Relaxed surfaces of PbGe4O10 (Pnnm)

Miller indices refer to the conventional cell with roughly a = 4.4 Å, b = 4.9 Å, c = 13.9 Å. A slab's termination, or an adsorbate's site, needn't be the most stable one. Unless it was free, the lattice is the bulk crystal's, which may come from another functional.

A (103) slab (32 Ge, 80 O and 8 Pb atoms), relaxed in r2SCAN+rVV10 with the first 40 atoms held:
120
Lattice="4.8691 0 0 0 19.2446 0 0 0 26.981" pbc="T T F"
Ge 2.435 4.398 11.219
Ge 0 14.021 11.219
O 1.791 6.145 11.469
O 0.643 15.767 11.469
O 4.024 0.143 11.68
O 3.279 9.766 11.68
O 0.868 3.619 11.823
O 1.566 13.242 11.823
O 4.001 7.249 12.599
O 3.303 16.872 12.599
O 1.59 1.103 12.742
O 0.845 10.725 12.742
O 3.078 4.724 12.953
O 4.226 14.346 12.953
Ge 2.435 6.47 13.203
Ge 0 16.093 13.203
Ge 0 0.221 13.362
O 1.59 8.16 13.357
Ge 2.435 9.844 13.362
O 0.845 17.782 13.357
O 4.001 1.899 13.619
O 3.303 11.521 13.619
Pb 0 3.9 13.813
Pb 2.435 13.522 13.813
O 0.868 5.901 14.008
O 1.566 15.523 14.008
Ge 0 7.578 14.264
O 4.024 9.262 14.27
Ge 2.435 17.201 14.264
O 3.279 18.885 14.27
Ge 2.435 1.329 14.423
Ge 0 10.952 14.423
O 1.791 3.076 14.674
O 0.643 12.698 14.674
O 3.279 6.697 14.884
O 4.024 16.319 14.884
O 0.868 0.55 15.027
O 1.566 10.173 15.027
O 4.001 4.18 15.804
O 3.303 13.803 15.804
O 1.922 2.865 6.985
O 0.513 12.487 6.985
Pb 2.747 0.83 7.188
O 2.292 8.515 7.174
Pb 4.556 10.452 7.188
O 0.143 18.137 7.174
O 2.865 5.647 7.494
O 4.439 15.269 7.494
Ge 2.634 3.975 8.059
O 1.811 9.591 8.068
Ge 4.67 13.597 8.059
O 0.623 19.213 8.068
Ge 2.184 7.056 8.234
Ge 0.25 16.679 8.234
O 4.155 3.206 8.491
O 3.148 12.829 8.491
O 0.519 6.867 8.64
O 1.916 16.489 8.64
O 3.296 0.699 9.412
O 4.008 10.321 9.412
O 1.588 4.194 9.545
O 0.846 13.816 9.545
O 2.996 7.792 9.661
O 4.307 17.414 9.661
Ge 2.443 9.578 9.94
Ge 4.861 19.2 9.94
O 0.877 1.629 10.098
Ge 4.86 3.293 10.142
O 1.558 11.251 10.098
Ge 2.444 12.916 10.142
O 3.971 4.999 10.387
O 3.333 14.622 10.387
Pb 4.844 7.002 10.649
Pb 2.46 16.624 10.649
O 0.89 8.996 10.756
O 1.545 18.618 10.756
Ge 2.443 1.027 11.044
Ge 4.86 10.65 11.044
O 3.276 2.72 11.084
O 4.028 12.343 11.084
O 0.807 7.664 15.926
O 1.628 17.286 15.926
O 3.117 1.681 16.116
O 4.187 11.303 16.116
Ge 2.456 3.42 16.332
Ge 4.848 13.042 16.332
O 1.539 5.04 16.528
O 0.896 14.662 16.528
Ge 2.347 6.811 16.603
Ge 0.088 16.433 16.603
O 3.346 8.391 16.89
O 3.958 18.013 16.89
Pb 4.857 0.676 16.958
Pb 2.446 10.298 16.958
O 0.958 2.743 17.34
O 1.477 12.366 17.34
Ge 4.819 4.638 17.487
Ge 2.485 14.261 17.487
O 3.928 6.18 17.572
O 3.375 15.802 17.572
O 1.858 0.052 17.81
Ge 0.003 7.821 17.844
O 0.577 9.674 17.81
Ge 2.432 17.444 17.844
O 3.2 3.595 18.069
O 4.103 13.218 18.069
O 1.524 7.023 18.201
O 0.911 16.645 18.201
O 4.299 1.132 18.917
O 3.004 10.754 18.917
Ge 1.726 3.135 19.004
Ge 0.709 12.757 19.004
O 0.625 4.448 19.195
O 1.81 14.07 19.195
Ge 2.773 0.417 19.332
Ge 4.531 10.04 19.332
O 4.377 8.33 19.59
O 2.926 17.953 19.59
O 1.959 1.817 20.111
O 0.476 11.44 20.111

A (112) slab (32 Ge, 80 O and 8 Pb atoms), relaxed in r2SCAN+rVV10:
120
Lattice="6.5875 0 0 -0.6105 15.3687 0 0 0 27.8776" pbc="T T F"
O 1.073 3.279 7.626
O 2.156 1.15 8.226
O 5.299 9.95 8.162
O 5.93 0.697 8.392
O 1.572 4.285 8.403
O 1.036 11.636 8.38
O 5.879 5.653 8.582
O 2.024 9.211 8.648
Ge 0.594 1.836 8.849
Ge 0.339 10.02 8.795
O 3.326 14.366 8.903
Pb 3.686 11.197 9.247
Pb 3.855 3.305 9.324
O 0.572 14.312 9.397
Ge 5.027 14.607 9.379
O 0.125 8.124 9.51
O 5.318 12.803 9.473
Ge 2.648 0.042 9.608
O 6.123 3.179 9.636
Ge 5.396 6.971 9.609
Ge 1.952 7.827 9.796
Ge 0.393 4.755 9.897
O 3.904 7.823 9.923
Ge 0.54 12.558 9.912
O 3.882 1.303 10.226
O 1.855 6.082 10.184
O 1.271 1.396 10.474
O 0.169 10.69 10.501
O 2.243 12.448 10.548
O 5.816 5.859 10.97
O 5.013 15.024 11.162
O 2.067 8.55 11.437
O 4.108 10.255 11.38
O 1.118 4.157 11.508
O 3.68 4.275 11.477
O 2.314 14.85 11.525
O 0.248 13.058 11.844
Ge 4.212 0.759 11.925
Ge 3.874 8.514 11.908
O 5.691 8.183 12.029
O 5.367 2.233 12.172
Ge 2.36 5.398 12.175
Ge 2.121 13.168 12.254
Pb 0.896 2.06 12.437
O 3.755 6.718 12.417
Pb 0.564 9.85 12.412
O 4.04 12.822 12.432
Ge 5.677 6.383 12.721
Ge 5.478 14.033 12.68
O 3.03 1.951 12.753
O 2.076 11.337 12.887
Ge 4.176 3.391 13.029
O 0.996 6.437 12.968
Ge 3.88 11.073 13.063
O 0.153 15.347 13.169
O 5.509 4.698 13.433
O 4.146 15.249 13.45
O 5.703 11.034 13.451
O 3.702 9.255 13.596
O 2.821 4.498 13.782
O 1.999 13.642 14.095
O 1.118 8.885 14.281
O 0.674 2.891 14.428
O 5.704 7.107 14.426
O 5.899 13.443 14.445
O 4.667 2.794 14.709
Ge 0.94 7.067 14.815
Ge 0.644 14.749 14.849
O 3.824 11.703 14.909
O 2.744 6.803 14.991
O 2.4 0.821 15.125
Ge 5.93 4.107 15.198
Ge 5.73 11.757 15.157
Pb 4.534 0.712 15.441
O 0.78 5.318 15.446
Pb 4.256 8.29 15.466
O 1.065 11.422 15.461
Ge 2.699 4.972 15.624
O 0.063 0.539 15.706
Ge 2.46 12.742 15.703
O 5.717 9.958 15.848
Ge 1.218 2.012 15.953
O 4.572 5.082 16.033
Ge 0.946 9.626 15.97
O 2.506 3.291 16.353
O 2.753 9.59 16.441
O 1.14 13.865 16.401
O 3.702 13.983 16.37
O 0.712 7.885 16.497
O 6.394 3.117 16.716
O 5.592 12.282 16.908
O 2.577 5.692 17.329
O 4.16 1.376 17.404
O 4.651 7.45 17.376
O 1.548 1.468 17.652
O 2.965 12.058 17.694
Ge 4.28 5.582 17.965
O 0.916 10.317 17.954
Ge 4.427 13.385 17.981
Ge 2.868 10.313 18.082
O 5.285 14.961 18.242
Ge 2.782 2.729 18.27
Ge 6.011 11.169 18.269
O 6.089 5.337 18.405
O 4.695 10.016 18.367
Ge 6.381 3.533 18.498
O 4.248 3.828 18.48
Pb 1.134 6.943 18.63
Pb 0.965 14.835 18.553
Ge 4.837 0.936 19.029
O 1.494 3.774 18.975
Ge 4.481 8.12 19.082
O 2.796 8.929 19.23
O 5.528 12.488 19.296
O 6.088 2.074 19.485
O 3.784 6.505 19.497
O 3.248 13.855 19.475
O 3.274 1.621 19.651
O 6.108 8.191 19.715
O 3.747 14.862 20.252

A (103) slab (32 Ge, 80 O and 8 Pb atoms), relaxed in r2SCAN+rVV10:
120
Lattice="4.8691 0 0 0 19.2446 0 0 0 26.4612" pbc="T T F"
O 3.983 0.328 7.195
O 3.321 9.951 7.195
O 1.066 3.71 7.407
O 4.151 7.358 7.4
O 1.368 13.332 7.407
O 3.153 16.981 7.4
Ge 4.666 9.031 7.898
Ge 2.638 18.654 7.898
O 1.676 1.172 7.953
O 0.758 10.794 7.953
O 3.401 4.534 8.068
O 3.903 14.157 8.068
Ge 2.419 2.868 8.217
Ge 0.015 12.49 8.217
O 1.474 8.522 8.377
O 0.96 18.144 8.377
Pb 2.56 6.57 8.452
Pb 4.743 16.193 8.452
Ge 0.069 0.619 8.719
Ge 2.365 10.241 8.719
O 4.073 2.327 8.85
Ge 0.091 4.033 8.907
O 3.23 11.949 8.85
Ge 2.344 13.655 8.907
O 0.728 5.788 9.227
O 1.707 15.41 9.227
O 3.949 9.302 9.551
O 3.355 18.925 9.551
O 1.598 3.24 9.787
O 0.837 12.862 9.787
O 3.355 6.853 10.429
O 3.949 16.475 10.429
O 0.847 0.649 10.492
O 1.588 10.271 10.492
O 4.245 4.36 10.666
O 3.058 13.982 10.666
Ge 0.05 6.053 11.009
Ge 2.385 15.675 11.009
O 0.886 7.746 11.15
O 1.549 17.369 11.15
Ge 0.006 9.424 11.156
Ge 2.429 19.046 11.156
O 3.297 1.498 11.414
O 4.007 11.121 11.414
Pb 2.495 3.514 11.698
Pb 4.809 13.136 11.698
O 1.613 5.504 11.816
O 0.822 15.126 11.816
Ge 2.474 7.181 12.087
O 3.304 8.861 12.108
Ge 4.83 16.803 12.087
O 4 18.483 12.108
Ge 4.86 0.943 12.194
Ge 2.444 10.566 12.194
O 0.646 2.672 12.5
O 1.788 12.295 12.5
O 4.065 6.272 12.696
O 3.239 15.895 12.696
O 1.541 0.133 12.802
O 0.893 9.756 12.802
O 3.328 3.766 13.659
O 3.976 13.389 13.659
O 1.63 7.25 13.765
O 0.804 16.872 13.765
O 4.223 1.228 13.961
O 3.081 10.85 13.961
Ge 0.009 2.957 14.267
Ge 2.425 12.579 14.267
O 0.869 4.661 14.354
Ge 0.039 6.341 14.374
O 1.565 14.284 14.354
Ge 2.395 15.963 14.374
O 4.047 8.018 14.646
O 3.256 17.641 14.646
Pb 2.374 0.386 14.763
Pb 0.061 10.008 14.763
O 1.572 2.401 15.047
O 0.862 12.024 15.047
Ge 2.44 4.098 15.305
O 3.32 5.776 15.311
Ge 4.863 13.72 15.305
O 3.983 15.398 15.311
Ge 2.485 7.469 15.452
Ge 4.819 17.092 15.452
O 1.811 9.162 15.795
O 0.624 18.785 15.795
O 4.023 3.251 15.969
O 0.92 6.67 16.032
O 3.281 12.873 15.969
O 1.514 16.292 16.032
O 3.271 0.66 16.674
O 4.032 10.282 16.674
O 1.514 4.22 16.911
O 0.92 13.842 16.911
O 3.162 7.735 17.234
O 4.141 17.357 17.234
O 0.796 1.573 17.611
Ge 2.525 9.489 17.555
O 1.639 11.195 17.611
Ge 4.778 19.112 17.555
Ge 4.8 3.281 17.743
Ge 2.504 12.903 17.743
Pb 0.126 6.952 18.009
Pb 2.309 16.574 18.009
O 3.909 5 18.084
O 3.395 14.623 18.084
Ge 2.45 1.032 18.245
Ge 4.854 10.654 18.245
O 0.966 8.988 18.393
O 1.468 18.61 18.393
O 3.193 2.728 18.508
O 4.111 12.351 18.508
Ge 2.231 4.491 18.563
Ge 0.203 14.113 18.563
O 3.803 0.19 19.054
O 1.716 6.164 19.061
O 3.501 9.812 19.054
O 0.718 15.786 19.061
O 0.886 3.571 19.267
O 1.548 13.194 19.267

A (102) slab (24 Ge, 60 O and 6 Pb atoms), relaxed in r2SCAN+rVV10:
90
Lattice="4.8691 0 0 0 16.49 0 0 0 25.5005" pbc="T T F"
O 0.402 3.547 7.022
O 4.504 0.365 7.194
O 1.376 8.906 7.434
O 0.421 13.956 7.358
O 3.836 10.345 7.636
Ge 0.297 1.929 7.732
O 3.373 5.347 8.05
Pb 4.741 12.104 8.124
Ge 4.617 15.397 8.186
O 1.869 1.468 8.283
O 0.953 6.269 8.532
Ge 0.326 7.945 8.477
Ge 4.837 4.491 8.553
Ge 2.518 9.583 8.709
O 3.07 14.759 8.68
O 3.477 7.968 8.796
O 1.743 11.355 8.883
O 4.243 2.741 9.083
O 1.509 4.149 9.595
Ge 2.463 5.695 9.552
O 0.779 15.803 9.619
O 1.042 8.803 9.872
O 3.93 12.587 9.997
Pb 2.437 2.249 10.123
O 3.324 0.277 10.328
Ge 2.421 15.105 10.332
O 4.042 5.109 10.401
O 3.184 10.129 10.432
Ge 2.376 11.793 10.624
O 1.515 13.475 10.553
O 1.619 6.292 11.14
O 0.657 1.595 11.177
Ge 4.845 16.358 11.278
O 3.987 14.692 11.393
O 0.824 11.346 11.5
Ge 4.831 13.048 11.597
Pb 4.82 9.331 11.65
O 3.994 7.312 11.76
O 1.562 15.696 11.949
O 3.294 2.882 12.024
Ge 0.002 5.569 11.974
O 3.226 12.278 12.284
O 0.865 3.944 12.445
O 1.816 8.716 12.577
Ge 2.447 6.935 12.716
Ge 0.012 2.28 12.785
O 4.25 0.499 12.923
O 3.3 5.27 13.056
O 0.791 13.427 13.216
Ge 2.437 3.646 13.527
O 0.86 6.333 13.477
O 3.997 10.009 13.551
O 1.559 1.902 13.741
Ge 2.396 12.657 13.904
Pb 2.385 16.373 13.85
O 3.259 14.359 14.001
O 1.552 11.013 14.107
Ge 2.411 9.347 14.222
O 3.091 7.62 14.324
O 4.053 2.923 14.36
O 3.95 12.23 14.947
Ge 4.811 13.912 14.876
O 1.608 4.106 15.099
O 0.75 15.576 15.068
O 0.889 8.938 15.172
Ge 4.855 10.6 15.168
Pb 0.002 6.966 15.377
O 1.495 13.118 15.503
O 3.477 0.411 15.629
Ge 0.028 3.52 15.949
O 3.944 5.066 15.905
O 3.214 9.902 15.882
O 1.808 6.473 16.418
O 4.177 14.35 16.618
O 1.043 1.247 16.705
O 0.636 10.946 16.821
Ge 0.084 16.122 16.791
Ge 2.402 4.724 16.947
Ge 2.76 1.27 17.023
O 3.387 2.946 16.969
O 4.303 7.746 17.218
Ge 2.183 10.308 17.315
Pb 2.306 13.601 17.376
O 0.938 3.868 17.45
Ge 2.732 7.286 17.769
O 1.401 15.36 17.865
O 3.81 0.309 18.067
O 2.856 11.749 18.142
O 2.07 8.85 18.307
O 2.836 5.668 18.478

A (013) slab (32 Ge, 80 O and 8 Pb atoms), relaxed in r2SCAN+rVV10:
120
Lattice="4.437 0 0 0 20.163 0 0 0 27.7164" pbc="T T F"
O 3.964 9.525 7.082
O 2.691 19.607 7.082
O 3.401 2.097 7.462
O 3.255 12.178 7.462
O 1.166 6.771 7.787
O 1.052 16.852 7.787
Ge 0.24 8.197 8.049
Ge 1.978 18.278 8.049
O 3.19 5.162 8.14
O 3.466 15.244 8.14
Ge 2.4 0.845 8.194
Ge 4.256 10.927 8.194
O 1.281 9.495 8.71
O 0.937 19.577 8.71
Pb 4.215 3.498 8.832
Pb 2.44 13.58 8.832
O 3.302 7.814 9.137
O 3.354 17.895 9.137
O 1.287 1.905 9.234
Ge 2.206 6.204 9.236
O 0.932 11.986 9.234
Ge 0.012 16.286 9.236
O 3.206 0.453 9.801
O 3.449 10.535 9.801
O 1.172 4.786 9.939
O 1.046 14.868 9.939
Ge 2.275 9.073 10.154
Ge 4.38 19.155 10.154
O 1.257 7.488 10.394
O 0.961 17.57 10.394
O 3.15 3.032 10.63
O 3.505 13.114 10.63
O 3.197 5.737 10.873
O 3.459 15.818 10.873
Ge 2.146 1.492 11.008
Ge 0.072 11.573 11.008
O 0.999 0.068 11.327
O 1.22 10.149 11.327
Ge 2.159 4.325 11.492
Ge 0.06 14.406 11.492
O 3.23 8.776 11.697
O 3.426 18.857 11.697
O 1.087 2.787 11.903
O 1.131 12.868 11.903
Pb 4.425 7.009 12.12
Pb 2.231 17.09 12.12
O 3.322 1.252 12.485
O 3.334 11.333 12.485
O 1.183 5.314 12.693
O 1.036 15.396 12.693
Ge 2.247 9.836 12.888
Ge 4.409 19.917 12.888
O 3.204 3.994 13.078
O 3.452 14.075 13.078
Ge 4.381 2.567 13.395
O 1.186 8.356 13.371
Ge 2.274 12.649 13.395
O 1.033 18.437 13.371
O 0.936 0.995 13.844
O 1.283 11.076 13.844
O 3.154 6.561 13.872
O 3.501 16.643 13.872
Ge 2.163 4.989 14.322
O 3.251 9.282 14.345
Ge 0.056 15.07 14.322
O 3.404 19.363 14.345
O 0.985 3.562 14.638
O 1.233 13.644 14.638
Ge 2.19 7.802 14.829
Ge 0.028 17.883 14.829
O 3.401 2.241 15.023
O 3.254 12.323 15.023
O 1.103 6.304 15.231
O 1.115 16.386 15.231
Pb 2.206 0.547 15.597
Pb 0.012 10.629 15.597
O 3.306 4.769 15.814
O 3.35 14.851 15.814
O 1.207 8.862 16.019
O 1.011 18.943 16.019
Ge 4.377 3.231 16.224
Ge 2.278 13.313 16.224
O 3.217 7.488 16.389
O 3.438 17.57 16.389
Ge 4.365 6.064 16.709
Ge 2.291 16.146 16.709
O 0.978 1.819 16.844
O 1.24 11.901 16.844
O 0.932 4.524 17.087
O 1.287 14.605 17.087
O 3.476 0.068 17.322
O 3.18 10.149 17.322
Ge 2.162 8.564 17.562
Ge 0.057 18.646 17.562
O 3.39 2.77 17.777
O 3.265 12.851 17.777
O 0.988 7.103 17.915
O 1.231 17.184 17.915
Ge 4.425 1.352 18.481
O 3.505 5.651 18.483
Ge 2.231 11.433 18.481
O 3.15 15.733 18.483
O 1.135 9.824 18.579
O 1.083 19.905 18.579
Pb 1.997 4.058 18.884
Pb 0.222 14.139 18.884
O 3.155 8.143 19.006
O 3.5 18.224 19.006
Ge 0.181 6.711 19.522
Ge 2.037 16.792 19.522
O 0.971 2.394 19.576
O 1.247 12.475 19.576
Ge 4.197 9.441 19.667
Ge 2.459 19.522 19.667
O 3.385 0.785 19.929
O 3.271 10.867 19.929
O 1.182 5.459 20.255
O 1.036 15.541 20.255
O 0.473 8.112 20.634
O 1.746 18.194 20.634

A (001) slab (16 Ge, 40 O and 4 Pb atoms), relaxed in r2SCAN+rVV10:
60
Lattice="4.8691 0 0 0 8.874 0 0 0 28.3187" pbc="T T F"
O 1.621 3.243 7.117
O 3.248 5.631 7.117
Pb 0 4.437 7.468
O 3.844 2.986 8.628
O 1.025 5.888 8.628
Ge 2.176 2.358 8.684
Ge 2.693 6.516 8.684
O 0.836 1.24 8.814
O 4.033 7.634 8.814
O 3.175 1.17 9.988
O 1.453 3.415 9.954
O 3.416 5.459 9.954
O 1.694 7.704 9.988
Ge 4.77 2.063 10.166
Ge 0.099 6.811 10.166
Ge 2.435 0 11.207
Ge 2.435 4.437 11.197
O 4.005 3.342 11.349
O 0.864 5.532 11.349
O 0.825 1.046 11.443
O 4.044 7.828 11.443
O 3.297 0.974 12.611
O 1.561 3.464 12.554
O 3.308 5.41 12.554
O 1.572 7.9 12.611
Ge 0 4.437 12.662
Ge 0 0 12.781
O 4.225 3.411 14.112
O 0.644 5.463 14.112
O 0.644 1.026 14.206
Pb 2.435 2.218 14.159
Pb 2.435 6.655 14.159
O 4.225 7.848 14.206
Ge 0 4.437 15.538
Ge 0 0 15.657
O 1.572 3.463 15.708
O 3.297 5.411 15.708
O 3.308 0.973 15.765
O 1.561 7.901 15.765
O 4.044 3.391 16.876
O 0.825 5.483 16.876
O 0.864 1.095 16.97
O 4.005 7.779 16.97
Ge 2.435 0 17.122
Ge 2.435 4.437 17.111
Ge 0.099 2.374 18.152
Ge 4.77 6.5 18.152
O 1.694 3.267 18.331
O 3.175 5.607 18.331
O 3.416 1.022 18.365
O 1.453 7.852 18.365
O 4.033 3.197 19.504
O 0.836 5.677 19.504
Ge 2.693 2.079 19.634
Ge 2.176 6.795 19.634
O 1.025 1.451 19.691
O 3.844 7.423 19.691
Pb 0 0 20.851
O 3.248 1.194 21.201
O 1.621 7.68 21.201

A (102) slab (40 Ge, 100 O and 10 Pb atoms), relaxed in r2SCAN+rVV10 with the first 60 atoms held:
150
Lattice="4.8691 0 0 0 16.49 0 0 0 32.98" pbc="T T F"
O 1.791 8.686 12.82
Ge 2.435 6.924 12.913
O 3.279 5.237 13.091
O 0.845 13.426 13.178
Ge 2.435 3.584 13.413
O 1.566 1.888 13.487
O 0.868 6.277 13.657
O 4.001 9.989 13.713
Pb 2.435 16.378 13.685
O 3.303 14.378 13.883
Ge 2.435 12.682 13.957
O 4.024 2.84 14.192
O 1.59 11.029 14.279
Ge 2.435 9.342 14.457
O 3.078 7.58 14.551
O 0.643 15.737 14.689
Ge 0 13.975 14.783
O 1.59 3.987 15.048
O 4.024 12.288 14.961
Ge 0 10.635 15.283
O 0.868 8.939 15.357
O 1.566 13.328 15.527
O 3.303 0.55 15.583
Pb 0 6.939 15.555
Ge 0 3.243 15.827
O 4.001 4.939 15.753
O 0.845 1.59 16.149
O 3.279 9.891 16.062
Ge 0 16.393 16.327
O 4.226 14.631 16.421
O 1.791 6.298 16.559
Ge 2.435 4.536 16.653
O 3.279 2.849 16.831
O 0.845 11.039 16.918
Ge 2.435 1.196 17.153
O 1.566 15.991 17.227
O 0.868 3.889 17.397
Pb 2.435 13.99 17.425
O 4.001 7.601 17.453
O 3.303 11.99 17.623
Ge 2.435 10.294 17.697
O 4.024 0.452 17.932
O 1.59 8.641 18.019
Ge 2.435 6.954 18.197
O 3.078 5.193 18.29
O 0.643 13.349 18.429
Ge 0 11.587 18.523
O 4.024 9.9 18.701
O 1.59 1.6 18.788
Ge 0 8.247 19.023
O 0.868 6.552 19.097
Pb 0 4.551 19.295
O 1.566 10.94 19.267
O 3.303 14.652 19.323
O 4.001 2.551 19.493
Ge 0 0.855 19.567
O 3.279 7.503 19.802
O 0.845 15.692 19.889
Ge 0 14.005 20.067
O 4.226 12.244 20.16
O 0.422 3.591 6.986
O 4.485 0.362 7.128
O 0.43 13.896 7.295
O 1.375 8.886 7.546
Ge 0.284 1.946 7.647
O 3.858 10.279 7.744
O 3.373 5.349 8.102
Pb 4.765 12.067 8.147
Ge 4.614 15.363 8.085
O 1.865 1.47 8.156
Ge 4.865 4.518 8.538
O 0.969 6.283 8.595
Ge 0.31 7.944 8.591
O 3.095 14.662 8.601
Ge 2.52 9.55 8.819
O 3.462 7.927 8.924
O 4.248 2.755 9.009
O 1.753 11.309 8.95
O 0.8 15.751 9.498
O 1.505 4.16 9.616
Ge 2.478 5.714 9.633
Pb 2.443 2.224 10
O 1.022 8.795 9.991
O 3.947 12.521 10.024
O 3.338 0.233 10.163
Ge 2.432 15.054 10.241
O 4.057 5.2 10.454
O 1.531 13.431 10.535
O 3.175 10.083 10.551
Ge 2.391 11.755 10.686
O 0.644 1.587 11.004
Ge 4.857 16.339 11.13
O 1.616 6.331 11.258
O 4.004 14.676 11.312
O 0.841 11.328 11.581
Ge 4.842 13.033 11.593
Pb 4.839 9.334 11.797
O 1.572 15.7 11.813
O 3.303 2.933 11.853
Ge 0.003 5.619 12.046
O 3.99 7.34 11.966
O 3.249 12.255 12.325
O 0.856 3.97 12.398
Ge 0.004 2.297 12.599
O 4.217 0.533 12.731
O 1.782 3.906 20.249
Ge 2.438 2.142 20.381
O 3.291 0.469 20.582
O 0.815 8.674 20.655
Ge 2.437 15.31 20.934
O 1.556 13.589 21.014
O 0.869 1.506 21.127
O 4.007 5.229 21.166
Pb 2.405 11.596 21.183
Ge 2.408 7.896 21.387
O 3.276 9.601 21.399
O 1.57 6.253 21.668
O 4.051 14.599 21.722
Ge 2.422 4.59 21.85
O 3.079 2.853 21.976
Ge 4.826 9.175 22.294
O 3.965 7.498 22.445
O 0.741 10.846 22.429
O 1.622 15.73 22.526
Ge 4.867 5.875 22.739
O 0.903 4.207 22.817
Pb 0.008 2.215 22.98
O 1.513 8.408 22.956
O 3.456 12.135 22.988
Ge 0.043 15.215 23.347
O 3.94 0.279 23.364
O 3.235 5.178 23.482
O 1.813 1.684 23.971
O 4.188 9.62 24.03
O 1.027 13.002 24.056
Ge 0.085 11.379 24.161
O 0.661 6.267 24.379
Ge 2.745 12.985 24.389
O 3.404 14.647 24.385
Ge 2.43 16.411 24.442
O 4.3 2.969 24.824
Pb 2.33 8.863 24.833
Ge 2.18 5.566 24.895
O 0.938 15.58 24.878
O 1.424 10.65 25.235
Ge 2.718 2.494 25.333
O 3.81 12.043 25.434
O 2.865 7.033 25.685
O 2.05 4.078 25.852
O 2.857 0.849 25.994

A (103) slab (48 Ge, 120 O and 12 Pb atoms), relaxed in r2SCAN+rVV10 with the first 60 atoms held:
180
Lattice="4.8691 0 0 0 19.2446 0 0 0 32.8701" pbc="T T F"
O 3.303 3.765 13.619
O 4.001 13.387 13.619
O 1.59 7.241 13.762
O 0.845 16.863 13.762
O 4.226 1.24 13.972
O 3.078 10.862 13.972
Ge 0 2.986 14.223
Ge 2.435 12.608 14.223
O 0.845 4.675 14.376
Ge 0 6.359 14.382
O 1.59 14.298 14.376
Ge 2.435 15.982 14.382
O 4.001 8.037 14.638
O 3.303 17.659 14.638
Pb 2.435 0.415 14.833
Pb 0 10.038 14.833
O 1.566 2.416 15.027
O 0.868 12.039 15.027
Ge 2.435 4.094 15.284
O 3.279 5.778 15.289
Ge 0 13.716 15.284
O 4.024 15.4 15.289
Ge 2.435 7.467 15.443
Ge 0 17.09 15.443
O 1.791 9.214 15.693
O 0.643 18.836 15.693
O 4.024 3.212 15.904
O 3.279 12.835 15.904
O 0.868 6.688 16.047
O 1.566 16.311 16.047
O 3.303 0.696 16.823
O 4.001 10.318 16.823
O 1.59 4.172 16.966
O 0.845 13.794 16.966
O 3.078 7.793 17.177
O 4.226 17.415 17.177
Ge 2.435 9.539 17.427
Ge 0 19.162 17.427
O 0.845 1.606 17.581
Ge 0 3.29 17.586
O 1.59 11.229 17.581
Ge 2.435 12.913 17.586
O 4.001 4.968 17.843
O 3.303 14.59 17.843
Pb 0 6.969 18.037
Pb 2.435 16.591 18.037
O 0.868 8.97 18.232
O 1.566 18.592 18.232
Ge 2.435 1.025 18.488
O 3.279 2.709 18.494
Ge 0 10.647 18.488
O 4.024 12.331 18.494
Ge 2.435 4.398 18.647
Ge 0 14.021 18.647
O 1.791 6.145 18.898
O 0.643 15.767 18.898
O 4.024 0.143 19.108
O 3.279 9.766 19.108
O 0.868 3.619 19.251
O 1.566 13.242 19.251
O 3.985 0.326 7.204
O 3.318 9.948 7.204
O 1.061 3.709 7.395
O 4.148 7.359 7.405
O 1.374 13.331 7.395
O 3.156 16.981 7.405
Ge 4.662 9.031 7.909
Ge 2.641 18.653 7.909
O 1.675 1.169 7.955
O 0.76 10.791 7.955
O 3.394 4.534 8.056
O 3.91 14.157 8.056
Ge 2.416 2.865 8.203
Ge 0.019 12.487 8.203
Pb 2.552 6.572 8.448
O 1.47 8.521 8.386
Pb 4.752 16.194 8.448
O 0.964 18.143 8.386
Ge 0.07 0.617 8.73
Ge 2.365 10.24 8.73
O 4.069 2.329 8.847
O 3.235 11.952 8.847
Ge 0.084 4.036 8.893
Ge 2.351 13.658 8.893
O 0.72 5.788 9.223
O 1.714 15.41 9.223
O 3.944 9.303 9.561
O 3.36 18.926 9.561
O 1.59 3.237 9.772
O 0.845 12.86 9.772
O 3.34 6.849 10.429
O 3.964 16.471 10.429
O 0.858 0.648 10.5
O 1.577 10.27 10.5
O 4.238 4.361 10.653
O 3.066 13.984 10.653
Ge 0.036 6.054 11.007
Ge 2.398 15.676 11.007
O 0.87 7.746 11.156
Ge 4.864 9.429 11.179
O 1.565 17.368 11.156
Ge 2.439 19.051 11.179
O 3.315 1.494 11.42
O 3.989 11.117 11.42
Pb 2.492 3.506 11.667
Pb 4.812 13.128 11.667
O 1.595 5.496 11.814
O 0.84 15.118 11.814
Ge 2.453 7.175 12.087
O 3.283 8.854 12.113
Ge 4.85 16.797 12.087
O 4.021 18.477 12.113
Ge 0.01 0.928 12.206
Ge 2.425 10.55 12.206
O 0.639 2.677 12.484
O 1.796 12.3 12.484
O 4.043 6.272 12.697
O 3.26 15.895 12.697
O 1.567 0.15 12.827
O 0.868 9.772 12.827
O 4.001 7.235 20.043
O 3.302 16.857 20.043
O 1.609 1.112 20.173
O 0.826 10.734 20.173
O 3.073 4.707 20.386
O 4.23 14.329 20.386
Ge 2.444 6.456 20.664
Ge 4.86 16.079 20.664
Ge 0.019 0.209 20.783
O 1.586 8.152 20.757
Ge 2.416 9.832 20.783
O 0.849 17.775 20.757
O 4.029 1.888 21.056
O 3.275 11.511 21.056
Pb 0.057 3.878 21.203
Pb 2.377 13.5 21.203
O 0.88 5.89 21.45
O 1.555 15.512 21.45
Ge 0.005 7.578 21.691
O 3.999 9.26 21.714
Ge 2.43 17.2 21.691
O 3.304 18.883 21.714
Ge 2.471 1.33 21.863
Ge 4.833 10.953 21.863
O 1.803 3.023 22.217
O 0.631 12.645 22.217
O 0.905 0.535 22.441
O 3.292 6.736 22.37
O 1.53 10.158 22.441
O 4.011 16.359 22.37
O 4.024 4.147 23.098
O 3.279 13.769 23.098
O 0.925 7.703 23.309
O 1.509 17.326 23.309
O 3.155 1.597 23.647
O 4.149 11.219 23.647
Ge 2.518 3.349 23.977
O 1.634 5.055 24.023
Ge 4.786 12.971 23.977
O 0.8 14.677 24.023
Ge 2.505 6.767 24.14
Ge 4.799 16.389 24.14
Pb 0.118 0.813 24.422
Pb 2.317 10.435 24.422
O 3.399 8.486 24.484
O 3.905 18.108 24.484
Ge 4.85 4.519 24.667
Ge 2.454 14.141 24.667
O 0.959 2.85 24.814
O 1.476 12.472 24.814
O 4.109 6.215 24.915
O 3.194 15.837 24.915
Ge 0.207 7.976 24.961
Ge 2.228 17.598 24.961
O 1.714 0.025 25.465
O 3.495 3.676 25.475
O 0.721 9.647 25.465
O 3.808 13.298 25.475
O 1.551 7.058 25.667
O 0.884 16.681 25.667
